Relaxed structures from a DFT study of perovskite LaScO3; (001) film at +1% biaxial strain

They can include metastable forms, forms that only their symmetry keeps from distorting, and reference structures, such as a clean host or a free molecule. Many lattices were held, and may come from another functional. Learned potentials proposed many of the starting structures, and made any amorphous part.

A crystal, started in the perovskite structure (LaScO3), loosely relaxed in PBEsol while clamped as a (001) film:
{"group": "Pnma", "cell": {"a": 5.752, "b": 7.977, "c": 5.752}, "sites": [["La", "4c", 0.0426, 0.25, 0.0097], ["O", "4c", 0.0344, 0.75, 0.3974], ["O", "8d", 0.2048, 0.5538, 0.7933], ["Sc", "4b", 0, 0, 0.5]]}

A crystal, started in the perovskite structure (LaScO3), relaxed in PBEsol while clamped as a (001) film:
{"group": "P2_1/m", "cell": {"a": 5.637, "b": 8.135, "c": 5.77, "beta": 90.97}, "sites": [["La", "2e", 0.0142, 0.25, 0.0451], ["La", "2e", 0.4884, 0.25, 0.5463], ["O", "2e", 0.1002, 0.75, 0.5351], ["O", "2e", 0.3997, 0.75, 0.0331], ["O", "4f", 0.204, 0.0554, 0.796], ["O", "4f", 0.2956, 0.0534, 0.2957], ["Sc", "2b", 0.5, 0, 0], ["Sc", "2c", 0, 0, 0.5]]}

A crystal, started in the perovskite structure (LaScO3), relaxed in r2SCAN+rVV10 while clamped as a (001) film:
{"group": "P2_1/m", "cell": {"a": 5.665, "b": 8.164, "c": 5.783, "beta": 90.97}, "sites": [["La", "2e", 0.0126, 0.25, 0.0426], ["La", "2e", 0.4897, 0.25, 0.5438], ["O", "2e", 0.0972, 0.75, 0.5326], ["O", "2e", 0.4027, 0.75, 0.0306], ["O", "4f", 0.2039, 0.0534, 0.796], ["O", "4f", 0.2957, 0.0514, 0.2957], ["Sc", "2b", 0.5, 0, 0], ["Sc", "2c", 0, 0, 0.5]]}

A crystal, started in the perovskite structure (LaScO3), relaxed in LDA while clamped as a (001) film:
{"group": "P2_1/m", "cell": {"a": 5.594, "b": 8.066, "c": 5.717, "beta": 90.96}, "sites": [["La", "2e", 0.0136, 0.25, 0.0449], ["La", "2e", 0.4888, 0.25, 0.5462], ["O", "2e", 0.0983, 0.75, 0.5338], ["O", "2e", 0.4017, 0.75, 0.0313], ["O", "4f", 0.2042, 0.0546, 0.7958], ["O", "4f", 0.2954, 0.0523, 0.2955], ["Sc", "2b", 0.5, 0, 0], ["Sc", "2c", 0, 0, 0.5]]}
